Relaxed structures: Pm-3m RbCaF3(100) on P42/mnm MgH2(100)

2 cells of RbCaF3(100) on 3 of MgH2(100), with [010] along [010]; the film is strained by +1.0% and +0.7% in the plane and −0.1% along its normal. The learned potential PET-MAD placed the film on the substrate, for up to three pairs of terminations. DFT then relaxed up to 6 Å on each side of the interface, with the rest of the substrate held and the rest of the film rigid, and the same atoms of each slab alone.

The interface (10 Ca, 30 F, 54 H, 27 Mg and 10 Rb atoms), relaxed in r2SCAN+rVV10:
131
Lattice="0 4.4675 0 -8.9631 0 0 0 0 56" pbc="T T F"
H -7.473 0.658 7.312
H -4.485 0.658 7.312
H -1.498 0.658 7.312
Mg -5.978 0.104 8.279
Mg -2.99 0.104 8.279
Mg -0.003 0.104 8.279
H -7.471 3.487 9.112
H -4.484 3.487 9.112
H -1.496 3.487 9.112
H -5.975 1.291 9.74
H -2.987 1.291 9.74
H 0.001 1.291 9.74
Mg -7.467 2.234 10.551
Mg -4.48 2.234 10.551
Mg -1.492 2.234 10.551
H -8.961 3.107 11.421
H -5.974 3.107 11.421
H -2.986 3.107 11.421
H -7.468 0.877 11.921
H -4.481 0.877 11.921
H -1.493 0.877 11.921
Mg -5.975 0 12.772
Mg -2.988 0 12.772
Mg 0 0 12.772
H -7.469 3.596 13.644
H -4.482 3.596 13.644
H -1.494 3.596 13.644
H -5.975 1.362 14.133
H -2.988 1.362 14.133
H 0 1.362 14.133
Mg -7.469 2.234 15.005
Mg -4.482 2.234 15.005
Mg -1.494 2.234 15.005
H -5.975 3.106 15.877
H -2.988 3.106 15.877
H 0 3.106 15.877
H -7.469 0.872 16.367
H -4.482 0.872 16.367
H -1.494 0.872 16.367
Mg -5.975 0 17.239
Mg -2.988 0 17.239
Mg 0 0 17.239
H -7.469 3.596 18.111
H -4.482 3.596 18.111
H -1.494 3.596 18.111
H -5.975 1.362 18.601
H -2.988 1.362 18.601
H 0 1.362 18.601
Mg -7.469 2.234 19.473
Mg -4.482 2.234 19.473
Mg -1.494 2.234 19.473
H -5.975 3.106 20.345
H -2.988 3.106 20.345
H 0 3.106 20.345
H -7.469 0.872 20.835
H -4.482 0.872 20.835
H -1.494 0.872 20.835
Mg -8.962 4.447 21.696
Mg -5.969 4.462 21.704
Mg -2.991 4.462 21.705
H -7.458 3.547 22.529
H -1.5 3.547 22.531
H -4.479 3.561 22.542
H -8.959 1.282 23.112
H -5.942 1.317 23.131
H -3.011 1.317 23.132
Mg -7.442 2.217 23.915
Mg -1.51 2.216 23.919
Mg -4.476 2.307 23.993
H -8.956 3.149 24.587
H -5.988 3.248 24.729
H -2.963 3.245 24.734
H -7.505 0.991 25.449
H -1.443 0.984 25.453
H -4.47 1.077 25.513
Mg -8.952 4.25 26.024
Mg -5.968 0.045 26.243
Mg -2.978 0.035 26.253
H -7.466 3.39 26.795
H -1.47 3.376 26.789
H -4.48 3.49 26.949
F -2.597 0.647 28.205
F -6.312 0.661 28.199
Ca -6.604 2.83 28.79
Ca -2.272 2.817 28.797
F -8.923 2.647 29.119
F -4.437 2.747 29.493
F -6.792 3.063 30.991
F -2.079 3.063 30.993
Rb -4.433 0.546 31.092
Rb -8.912 0.623 31.102
F -6.673 0.686 33.203
F -2.191 0.686 33.203
F -8.914 2.92 33.203
Ca -6.673 2.92 33.203
F -4.432 2.92 33.203
Ca -2.191 2.92 33.203
Rb -8.914 0.686 35.421
Rb -4.432 0.686 35.421
F -6.673 2.92 35.421
F -2.191 2.92 35.421
F -6.673 0.686 37.638
F -2.191 0.686 37.638
F -8.914 2.92 37.638
Ca -6.673 2.92 37.638
F -4.432 2.92 37.638
Ca -2.191 2.92 37.638
Rb -8.914 0.686 39.856
Rb -4.432 0.686 39.856
F -6.673 2.92 39.856
F -2.191 2.92 39.856
F -6.673 0.686 42.073
F -2.191 0.686 42.073
F -8.914 2.92 42.073
Ca -6.673 2.92 42.073
F -4.432 2.92 42.073
Ca -2.191 2.92 42.073
Rb -8.92 0.683 44.248
Rb -4.438 0.683 44.248
F -6.671 2.924 44.282
F -2.19 2.924 44.282
F -6.676 0.687 46.469
F -2.194 0.687 46.469
F -8.916 2.917 46.474
Ca -6.677 2.919 46.508
F -4.435 2.917 46.474
Ca -2.196 2.919 46.508
Rb -8.914 0.686 48.468
Rb -4.433 0.686 48.468
F -6.675 2.925 48.703
F -2.193 2.925 48.703

The strained slab of Pm-3m RbCaF3(100) alone (10 Ca, 30 F and 10 Rb atoms), relaxed in r2SCAN+rVV10:
50
Lattice="0 4.4675 0 -8.9631 0 0 0 0 33.6" pbc="T T F"
F -6.645 0.68 6.88
F -2.163 0.68 6.88
F -8.885 2.913 6.894
Ca -6.644 2.914 6.875
F -4.403 2.913 6.894
Ca -2.163 2.914 6.875
Rb -8.884 0.681 8.995
Rb -4.402 0.681 8.995
F -6.643 2.913 9.026
F -2.162 2.913 9.026
F -6.642 0.68 11.238
F -2.161 0.68 11.238
F -8.883 2.914 11.238
Ca -6.642 2.914 11.238
F -4.401 2.914 11.238
Ca -2.161 2.914 11.238
Rb -8.883 0.68 13.455
Rb -4.401 0.68 13.455
F -6.642 2.914 13.455
F -2.161 2.914 13.455
F -6.642 0.68 15.672
F -2.161 0.68 15.672
F -8.883 2.914 15.672
Ca -6.642 2.914 15.672
F -4.401 2.914 15.672
Ca -2.161 2.914 15.672
Rb -8.883 0.68 17.89
Rb -4.401 0.68 17.89
F -6.642 2.914 17.89
F -2.161 2.914 17.89
F -6.642 0.68 20.107
F -2.161 0.68 20.107
F -8.883 2.914 20.107
Ca -6.642 2.914 20.107
F -4.401 2.914 20.107
Ca -2.161 2.914 20.107
Rb -8.889 0.676 22.282
Rb -4.407 0.676 22.282
F -6.64 2.917 22.316
F -2.159 2.917 22.316
F -6.645 0.681 24.503
F -2.163 0.681 24.503
F -8.886 2.91 24.508
Ca -6.646 2.913 24.542
F -4.404 2.91 24.508
Ca -2.165 2.913 24.542
Rb -8.883 0.679 26.503
Rb -4.402 0.679 26.503
F -6.644 2.918 26.737
F -2.162 2.918 26.737

The interface (10 Ca, 30 F, 54 H, 27 Mg and 10 Rb atoms), relaxed in r2SCAN+rVV10:
131
Lattice="0 4.4675 0 -8.9631 0 0 0 0 56" pbc="T T F"
H -7.473 0.658 7.556
H -4.485 0.658 7.556
H -1.498 0.658 7.556
Mg -5.978 0.104 8.522
Mg -2.99 0.104 8.522
Mg -0.003 0.104 8.522
H -7.471 3.487 9.355
H -4.484 3.487 9.355
H -1.496 3.487 9.355
H -5.975 1.291 9.983
H -2.987 1.291 9.983
H 0.001 1.291 9.983
Mg -7.467 2.234 10.795
Mg -4.48 2.234 10.795
Mg -1.492 2.234 10.795
H -8.961 3.107 11.664
H -5.974 3.107 11.664
H -2.986 3.107 11.664
H -7.468 0.877 12.165
H -4.481 0.877 12.165
H -1.493 0.877 12.165
Mg -5.975 0 13.015
Mg -2.988 0 13.015
Mg 0 0 13.015
H -7.469 3.596 13.887
H -4.482 3.596 13.887
H -1.494 3.596 13.887
H -5.975 1.362 14.377
H -2.988 1.362 14.377
H 0 1.362 14.377
Mg -7.469 2.234 15.249
Mg -4.482 2.234 15.249
Mg -1.494 2.234 15.249
H -5.975 3.106 16.121
H -2.988 3.106 16.121
H 0 3.106 16.121
H -7.469 0.872 16.611
H -4.482 0.872 16.611
H -1.494 0.872 16.611
Mg -5.975 0 17.483
Mg -2.988 0 17.483
Mg 0 0 17.483
H -7.469 3.596 18.355
H -4.482 3.596 18.355
H -1.494 3.596 18.355
H -5.975 1.362 18.845
H -2.988 1.362 18.845
H 0 1.362 18.845
Mg -7.469 2.234 19.717
Mg -4.482 2.234 19.717
Mg -1.494 2.234 19.717
H -5.975 3.106 20.589
H -2.988 3.106 20.589
H 0 3.106 20.589
H -7.469 0.872 21.078
H -4.482 0.872 21.078
H -1.494 0.872 21.078
Mg -5.975 4.443 21.929
Mg -2.971 4.463 21.966
Mg -0.017 4.463 21.966
H -7.482 3.539 22.748
H -4.469 3.539 22.748
H -1.494 3.561 22.83
H -5.976 1.231 23.392
H -2.931 1.327 23.395
H -0.057 1.327 23.394
Mg -7.515 2.219 24.128
Mg -4.436 2.219 24.128
Mg -1.494 2.339 24.361
H -5.976 3.144 24.722
H -8.891 3.293 24.998
H -3.061 3.293 24.998
H -7.44 1.09 25.711
H -4.511 1.089 25.711
H -1.494 1.122 25.884
Mg -5.976 4.345 26.021
Mg -8.902 4.456 26.62
Mg -3.05 4.455 26.62
H -1.494 3.498 27.006
H -7.29 3.554 27.098
H -4.662 3.551 27.097
F -3.254 0.548 28.569
F -8.699 0.55 28.569
Rb -5.978 2.045 28.747
Rb -1.497 2.463 29.211
F -5.978 0.054 30.654
Ca -8.22 0.19 30.769
Ca -3.736 0.19 30.769
F -8.154 2.426 30.888
F -3.804 2.426 30.886
F -1.496 0.168 31.11
F -8.112 0.223 32.978
F -3.844 0.223 32.978
Rb -5.977 2.467 33.017
Rb -1.494 2.428 33.072
Ca -8.218 0.218 35.184
F -5.977 0.218 35.184
Ca -3.736 0.218 35.184
F -1.495 0.218 35.184
F -8.218 2.452 35.184
F -3.736 2.452 35.184
F -8.218 0.218 37.402
F -3.736 0.218 37.402
Rb -5.977 2.452 37.402
Rb -1.495 2.452 37.402
Ca -8.218 0.218 39.619
F -5.977 0.218 39.619
Ca -3.736 0.218 39.619
F -1.495 0.218 39.619
F -8.218 2.452 39.619
F -3.736 2.452 39.619
F -8.218 0.218 41.837
F -3.736 0.218 41.837
Rb -5.977 2.452 41.837
Rb -1.495 2.452 41.837
Ca -8.218 0.218 44.054
F -5.977 0.218 44.054
Ca -3.736 0.218 44.054
F -1.495 0.218 44.054
F -8.218 2.452 44.054
F -3.736 2.452 44.054
F -8.217 0.219 46.271
F -3.735 0.219 46.271
Rb -5.98 2.452 46.294
Rb -1.498 2.452 46.294
Ca -8.22 0.217 48.422
F -5.979 0.217 48.415
Ca -3.738 0.217 48.422
F -1.498 0.217 48.415
F -8.225 2.451 48.436
F -3.744 2.451 48.436

The strained slab of Pm-3m RbCaF3(100) alone (10 Ca, 30 F and 10 Rb atoms), relaxed in r2SCAN+rVV10:
50
Lattice="0 4.4675 0 -8.9631 0 0 0 0 33.6" pbc="T T F"
F -8.251 0.263 6.871
F -3.762 0.262 6.871
Rb -5.947 2.459 7.096
Rb -1.467 2.459 7.097
Ca -8.212 0.24 9.057
F -5.972 0.234 9.096
Ca -3.73 0.24 9.057
F -1.491 0.234 9.105
F -8.208 2.474 9.102
F -3.726 2.474 9.102
F -8.213 0.244 11.285
F -3.738 0.243 11.284
Rb -5.969 2.477 11.321
Rb -1.488 2.483 11.32
Ca -8.211 0.246 13.489
F -5.971 0.246 13.489
Ca -3.73 0.246 13.489
F -1.489 0.246 13.489
F -8.211 2.479 13.489
F -3.73 2.479 13.489
F -8.211 0.246 15.707
F -3.73 0.246 15.707
Rb -5.971 2.479 15.707
Rb -1.489 2.479 15.707
Ca -8.211 0.246 17.924
F -5.971 0.246 17.924
Ca -3.73 0.246 17.924
F -1.489 0.246 17.924
F -8.211 2.479 17.924
F -3.73 2.479 17.924
F -8.211 0.246 20.141
F -3.73 0.246 20.141
Rb -5.971 2.479 20.141
Rb -1.489 2.479 20.141
Ca -8.211 0.246 22.359
F -5.971 0.246 22.359
Ca -3.73 0.246 22.359
F -1.489 0.246 22.359
F -8.211 2.479 22.359
F -3.73 2.479 22.359
F -8.211 0.247 24.576
F -3.729 0.247 24.576
Rb -5.973 2.479 24.599
Rb -1.492 2.479 24.599
Ca -8.214 0.244 26.727
F -5.973 0.244 26.72
Ca -3.732 0.244 26.727
F -1.491 0.244 26.72
F -8.219 2.478 26.741
F -3.737 2.478 26.741
